Relaxed structures: F-43m HfPdSn(100) on Pca21 PtGeSe(010)

2 cells of HfPdSn(100) on 1 of PtGeSe(010), with [001] along [001]; the film is strained by −4.2% and −4.6% in the plane and +4.9% along its normal. The learned potential PET-MAD placed the film on the substrate, for up to three pairs of terminations. DFT then relaxed up to 6 Å on each side of the interface, with the rest of the substrate held and the rest of the film rigid, and the same atoms of each slab alone.

The interface (16 Ge, 14 Hf, 14 Pd, 16 Pt, 16 Se and 14 Sn atoms), relaxed in r2SCAN+rVV10:
90
Lattice="6.0099 0 0 0 6.0374 0 0 0 60.48" pbc="T T F"
Se 0.707 3.715 6.875
Se 3.711 5.343 6.877
Pt 2.983 3.028 7.754
Pt 5.991 6.031 7.752
Ge 2.283 0.704 8.289
Ge 5.288 2.317 8.288
Ge 2.249 3.743 9.934
Ge 5.253 5.313 9.93
Pt 6.002 3.059 10.587
Pt 2.996 5.999 10.587
Se 0.676 0.713 11.331
Se 3.685 2.306 11.333
Se 0.693 3.721 13.009
Se 3.698 5.335 13.009
Pt 0.022 0.053 13.76
Pt 3.027 2.965 13.76
Ge 2.297 0.715 14.461
Ge 5.302 2.304 14.461
Ge 2.297 3.734 15.986
Ge 5.302 5.322 15.986
Pt 0.022 3.072 16.687
Pt 3.027 5.984 16.687
Se 0.693 0.702 17.439
Se 3.698 2.316 17.439
Se 0.693 3.721 19.101
Se 3.698 5.335 19.101
Pt 0.022 0.053 19.853
Pt 3.027 2.965 19.853
Ge 2.297 0.715 20.554
Ge 5.302 2.304 20.554
Ge 2.297 3.734 22.079
Ge 5.302 5.322 22.079
Pt 0.022 3.072 22.78
Pt 3.027 5.984 22.78
Se 0.693 0.702 23.531
Se 3.698 2.316 23.531
Se 0.71 3.71 25.192
Se 3.722 5.322 25.19
Pt 3.052 2.952 25.94
Pt 0.039 0.03 25.956
Ge 2.311 0.704 26.615
Ge 5.322 2.28 26.633
Ge 2.324 3.708 28.151
Ge 5.313 5.277 28.192
Pt 3.039 5.96 28.844
Pt 0.077 3.038 28.862
Se 0.731 0.643 29.632
Se 3.794 2.266 29.634
Pd 2.001 4.19 30.732
Hf 0.522 5.823 32.237
Sn 3.608 5.757 32.217
Sn 0.515 2.73 32.322
Hf 3.626 2.672 32.276
Pd 2.077 1.21 33.94
Pd 5.058 4.267 33.967
Hf 0.57 2.743 35.598
Sn 3.569 2.739 35.601
Sn 0.559 5.762 35.6
Hf 3.56 5.76 35.605
Pd 5.069 1.233 37.26
Pd 2.064 4.252 37.26
Sn 0.562 2.742 38.913
Hf 3.567 2.742 38.913
Hf 0.562 5.761 38.913
Sn 3.567 5.761 38.913
Pd 2.064 1.233 40.566
Pd 5.069 4.252 40.566
Hf 0.562 2.742 42.219
Sn 3.567 2.742 42.219
Sn 0.562 5.761 42.219
Hf 3.567 5.761 42.219
Pd 5.069 1.233 43.872
Pd 2.064 4.252 43.872
Sn 0.562 2.742 45.525
Hf 3.567 2.742 45.525
Hf 0.562 5.761 45.525
Sn 3.567 5.761 45.525
Pd 2.064 1.233 47.179
Pd 5.069 4.252 47.179
Hf 0.564 2.741 48.824
Sn 3.567 2.747 48.817
Sn 0.558 5.761 48.816
Hf 3.563 5.765 48.825
Pd 5.067 1.238 50.46
Pd 2.059 4.254 50.461
Hf 0.533 5.738 52.049
Hf 3.587 2.765 52.051
Sn 0.671 2.628 52.267
Sn 3.449 5.879 52.256
Pd 5.057 4.255 53.615

The strained slab of F-43m HfPdSn(100) alone (14 Hf, 14 Pd and 14 Sn atoms), relaxed in r2SCAN+rVV10:
42
Lattice="6.0099 0 0 0 6.0374 0 0 0 35.84" pbc="T T F"
Pd 2.126 4.197 6.48
Sn 0.537 2.6 7.885
Sn 3.714 5.794 7.886
Hf 3.626 2.688 8.056
Hf 0.625 5.705 8.056
Pd 2.126 1.179 9.675
Pd 5.13 4.198 9.674
Hf 0.626 2.692 11.303
Sn 3.63 2.687 11.321
Sn 0.621 5.71 11.321
Hf 3.625 5.704 11.304
Pd 5.13 1.18 12.962
Pd 2.125 4.199 12.962
Sn 0.623 2.689 14.615
Hf 3.628 2.689 14.615
Hf 0.623 5.708 14.615
Sn 3.628 5.708 14.615
Pd 2.125 1.18 16.268
Pd 5.13 4.199 16.268
Hf 0.623 2.689 17.921
Sn 3.628 2.689 17.921
Sn 0.623 5.708 17.921
Hf 3.628 5.708 17.921
Pd 5.13 1.18 19.575
Pd 2.125 4.199 19.575
Sn 0.623 2.689 21.228
Hf 3.628 2.689 21.228
Hf 0.623 5.708 21.228
Sn 3.628 5.708 21.228
Pd 2.125 1.18 22.881
Pd 5.13 4.199 22.881
Hf 0.625 2.688 24.526
Sn 3.628 2.694 24.519
Sn 0.619 5.708 24.518
Hf 3.625 5.712 24.527
Pd 5.129 1.184 26.162
Pd 2.12 4.201 26.163
Hf 3.648 2.712 27.753
Hf 0.594 5.685 27.751
Sn 0.733 2.575 27.969
Sn 3.51 5.826 27.958
Pd 5.118 4.202 29.317
